Relaxed structures from a DFT study of W(CO)2 adsorbed on W(110)

They can include metastable forms and reference structures, such as a clean host or a free molecule. Learned potentials proposed many of the starting structures, and made any amorphous part.

A slab (C2O2W65), relaxed in rev-vdW-DF2 with the first 32 atoms held:
69
Lattice="10.9878 0 0 -3.6626 10.3594 0 0 0 22.5" pbc="T T F"
W 0 0 6
W 2.747 0 6
W 5.494 0 6
W 8.241 0 6
W -0.916 2.59 6
W 1.831 2.59 6
W 4.578 2.59 6
W 7.325 2.59 6
W -1.831 5.18 6
W 0.916 5.18 6
W 3.663 5.18 6
W 6.41 5.18 6
W -2.747 7.769 6
W 0 7.769 6
W 2.747 7.769 6
W 5.494 7.769 6
W 0.916 1.295 8.243
W 3.663 1.295 8.243
W 6.41 1.295 8.243
W 9.156 1.295 8.243
W 0 3.885 8.243
W 2.747 3.885 8.243
W 5.494 3.885 8.243
W 8.241 3.885 8.243
W -0.916 6.475 8.243
W 1.831 6.475 8.243
W 4.578 6.475 8.243
W 7.325 6.475 8.243
W -1.831 9.064 8.243
W 0.916 9.064 8.243
W 3.663 9.064 8.243
W 6.41 9.064 8.243
W 2.743 0.002 10.488
W 10.977 0.008 10.491
W -0.913 2.592 10.488
W 1.829 2.592 10.487
W 4.565 2.58 10.464
W 7.323 2.586 10.472
W -1.822 5.219 10.466
W 0.924 5.175 10.493
W 3.678 5.179 10.496
W 6.419 5.184 10.493
W -2.748 7.793 10.464
W 0.006 7.768 10.498
W 2.752 7.754 10.485
W 5.483 7.778 10.526
W 1.831 10.321 10.477
W 4.567 10.355 10.512
W 3.637 1.299 12.643
W 6.345 1.32 12.647
W -0.909 6.461 12.636
W -1.854 9.039 12.64
W 0.918 9.06 12.631
W 0.904 1.288 12.659
W 9.191 1.296 12.724
W 0.019 3.874 12.654
W 2.754 3.885 12.661
W 5.449 3.852 12.692
W 8.302 3.872 12.656
W 1.863 6.485 12.652
W 4.563 6.481 12.697
W 6.446 9.035 12.663
W 7.329 6.421 12.762
W 3.676 9.097 12.857
C 6.757 4.97 14.133
C 7.715 0.66 14.375
W 7.316 2.629 14.623
O 4.055 9.75 14.773
O 6.737 4.424 15.359

A slab (C2O2W65), relaxed in rev-vdW-DF2 with the first 32 atoms held:
69
Lattice="10.9878 0 0 -3.6626 10.3594 0 0 0 22.5" pbc="T T F"
W 0 0 6
W 2.747 0 6
W 5.494 0 6
W 8.241 0 6
W -0.916 2.59 6
W 1.831 2.59 6
W 4.578 2.59 6
W 7.325 2.59 6
W -1.831 5.18 6
W 0.916 5.18 6
W 3.663 5.18 6
W 6.41 5.18 6
W -2.747 7.769 6
W 0 7.769 6
W 2.747 7.769 6
W 5.494 7.769 6
W 0.916 1.295 8.243
W 3.663 1.295 8.243
W 6.41 1.295 8.243
W 9.156 1.295 8.243
W 0 3.885 8.243
W 2.747 3.885 8.243
W 5.494 3.885 8.243
W 8.241 3.885 8.243
W -0.916 6.475 8.243
W 1.831 6.475 8.243
W 4.578 6.475 8.243
W 7.325 6.475 8.243
W -1.831 9.064 8.243
W 0.916 9.064 8.243
W 3.663 9.064 8.243
W 6.41 9.064 8.243
W 5.478 0.002 10.497
W 8.232 0.005 10.493
W 1.833 2.594 10.472
W 4.591 2.601 10.464
W 7.327 2.588 10.487
W 10.069 2.587 10.488
W -1.821 5.172 10.492
W 0.926 5.184 10.512
W 3.663 5.218 10.477
W 6.414 5.178 10.488
W 8.241 7.746 10.465
W 0.01 7.761 10.526
W 2.741 7.785 10.485
W 5.488 7.771 10.498
W 7.315 10.32 10.466
W -0.925 10.354 10.494
W 2.81 3.86 12.647
W 5.519 3.881 12.643
W 4.575 6.479 12.631
W 7.348 6.501 12.64
W 6.403 9.078 12.636
W 0.854 1.306 12.655
W 3.707 1.328 12.693
W 6.402 1.294 12.661
W 9.136 1.305 12.654
W -0.035 3.881 12.723
W 8.251 3.891 12.659
W -0.953 6.505 12.664
W 0.931 9.058 12.698
W 3.631 9.054 12.652
W -1.836 9.118 12.761
W 1.817 6.441 12.855
C 2.404 0.216 14.132
C 1.441 4.515 14.377
W 1.84 2.547 14.625
O 1.419 5.785 14.768
O 2.408 0.753 15.363

A slab (C2O2W65), relaxed in rev-vdW-DF2 with the first 32 atoms held:
69
Lattice="10.9878 0 0 -3.6626 10.3594 0 0 0 22.5" pbc="T T F"
W 0 0 6
W 2.747 0 6
W 5.494 0 6
W 8.241 0 6
W -0.916 2.59 6
W 1.831 2.59 6
W 4.578 2.59 6
W 7.325 2.59 6
W -1.831 5.18 6
W 0.916 5.18 6
W 3.663 5.18 6
W 6.41 5.18 6
W -2.747 7.769 6
W 0 7.769 6
W 2.747 7.769 6
W 5.494 7.769 6
W 0.916 1.295 8.243
W 3.663 1.295 8.243
W 6.41 1.295 8.243
W 9.156 1.295 8.243
W 0 3.885 8.243
W 2.747 3.885 8.243
W 5.494 3.885 8.243
W 8.241 3.885 8.243
W -0.916 6.475 8.243
W 1.831 6.475 8.243
W 4.578 6.475 8.243
W 7.325 6.475 8.243
W -1.831 9.064 8.243
W 0.916 9.064 8.243
W 3.663 9.064 8.243
W 6.41 9.064 8.243
W 0.001 0.011 10.512
W 2.736 0.007 10.526
W 8.244 0.003 10.471
W -0.879 2.602 10.476
W 1.848 2.59 10.485
W 4.585 2.575 10.497
W 7.331 2.606 10.464
W 0.919 5.174 10.498
W 3.67 5.173 10.493
W 6.407 5.181 10.487
W 9.154 5.183 10.488
W 2.713 7.747 10.466
W -0.022 7.762 10.464
W 5.493 7.766 10.488
W 8.23 7.776 10.492
W 1.83 10.348 10.494
W 9.113 1.346 12.647
W 0.006 3.883 12.631
W 8.229 3.907 12.642
W -0.898 6.505 12.641
W 1.847 6.472 12.636
W 3.653 1.307 12.699
W 6.427 1.348 12.694
W 2.748 3.851 12.652
W 5.496 3.877 12.661
W 4.594 6.458 12.654
W 7.328 6.487 12.659
W -1.79 9.04 12.664
W 3.694 9.009 12.655
W 6.417 9.03 12.723
W 0.967 9.078 12.761
W 0.89 1.27 12.854
C 2.15 10.107 14.131
C 10.187 0.275 14.378
W 4.536 10.353 14.624
O 0.405 0.676 14.768
O 2.655 10.287 15.363

A slab (C2O2W65), relaxed in rev-vdW-DF2 with the first 32 atoms held:
69
Lattice="10.9878 0 0 -3.6626 10.3594 0 0 0 22.5" pbc="T T F"
W 0 0 6
W 2.747 0 6
W 5.494 0 6
W 8.241 0 6
W -0.916 2.59 6
W 1.831 2.59 6
W 4.578 2.59 6
W 7.325 2.59 6
W -1.831 5.18 6
W 0.916 5.18 6
W 3.663 5.18 6
W 6.41 5.18 6
W -2.747 7.769 6
W 0 7.769 6
W 2.747 7.769 6
W 5.494 7.769 6
W 0.916 1.295 8.243
W 3.663 1.295 8.243
W 6.41 1.295 8.243
W 9.156 1.295 8.243
W 0 3.885 8.243
W 2.747 3.885 8.243
W 5.494 3.885 8.243
W 8.241 3.885 8.243
W -0.916 6.475 8.243
W 1.831 6.475 8.243
W 4.578 6.475 8.243
W 7.325 6.475 8.243
W -1.831 9.064 8.243
W 0.916 9.064 8.243
W 3.663 9.064 8.243
W 6.41 9.064 8.243
W 5.486 0 10.503
W 10.986 0 10.491
W 1.819 2.579 10.495
W 4.588 2.589 10.482
W 7.322 2.584 10.484
W 10.054 2.573 10.457
W -1.828 5.173 10.485
W 0.919 5.191 10.514
W 3.674 5.209 10.458
W 6.415 5.18 10.485
W -2.736 7.765 10.496
W 0.016 7.766 10.494
W 2.751 7.774 10.482
W 5.503 7.774 10.495
W -0.919 10.351 10.48
W 4.577 10.353 10.497
W 9.151 1.304 12.639
W 4.585 6.457 12.637
W -1.816 9.085 12.643
W 0.927 9.056 12.649
W 0.918 1.304 12.688
W 6.425 1.28 12.672
W -0.068 3.838 12.711
W 2.838 3.897 12.671
W 5.543 3.869 12.651
W 8.211 3.878 12.652
W 1.831 6.442 12.747
W 7.304 6.479 12.657
W 3.659 9.033 12.655
W 6.412 9.077 12.653
W 3.693 1.281 12.773
W -0.979 6.522 12.769
C 2.681 2.083 14.297
C 0.311 5.679 14.379
W 1.452 4.057 14.712
O -0.676 6.421 14.815
O 2.213 2.326 15.484

A slab (C2O2W65), relaxed in rev-vdW-DF2 with the first 32 atoms held:
69
Lattice="10.9878 0 0 -3.6626 10.3594 0 0 0 22.5" pbc="T T F"
W 0 0 6
W 2.747 0 6
W 5.494 0 6
W 8.241 0 6
W -0.916 2.59 6
W 1.831 2.59 6
W 4.578 2.59 6
W 7.325 2.59 6
W -1.831 5.18 6
W 0.916 5.18 6
W 3.663 5.18 6
W 6.41 5.18 6
W -2.747 7.769 6
W 0 7.769 6
W 2.747 7.769 6
W 5.494 7.769 6
W 0.916 1.295 8.243
W 3.663 1.295 8.243
W 6.41 1.295 8.243
W 9.156 1.295 8.243
W 0 3.885 8.243
W 2.747 3.885 8.243
W 5.494 3.885 8.243
W 8.241 3.885 8.243
W -0.916 6.475 8.243
W 1.831 6.475 8.243
W 4.578 6.475 8.243
W 7.325 6.475 8.243
W -1.831 9.064 8.243
W 0.916 9.064 8.243
W 3.663 9.064 8.243
W 6.41 9.064 8.243
W 5.504 0.004 10.512
W 8.241 0.038 10.477
W 1.832 2.566 10.464
W 4.588 2.582 10.526
W 7.32 2.606 10.485
W 10.066 2.591 10.498
W 0.906 5.14 10.466
W 3.653 5.175 10.494
W 6.394 5.181 10.497
W 9.147 5.185 10.493
W -2.745 7.768 10.487
W -0.003 7.767 10.488
W 2.749 7.774 10.472
W 5.507 7.78 10.464
W -3.658 10.357 10.488
W -0.906 10.352 10.492
W 0.938 1.321 12.64
W 9.153 1.299 12.631
W -0.007 3.899 12.635
W 3.726 9.041 12.647
W 6.434 9.061 12.643
W 3.625 1.325 12.664
W 5.509 3.879 12.698
W 8.209 3.875 12.652
W -0.936 6.485 12.654
W 1.77 6.486 12.655
W 4.622 6.509 12.693
W 7.317 6.475 12.661
W -1.821 9.071 12.659
W 0.881 9.061 12.723
W 2.742 3.938 12.761
W 6.396 1.262 12.854
C 3.317 5.394 14.132
C 2.356 9.696 14.378
W 2.756 7.728 14.625
O 5.995 0.607 14.768
O 3.323 5.932 15.362
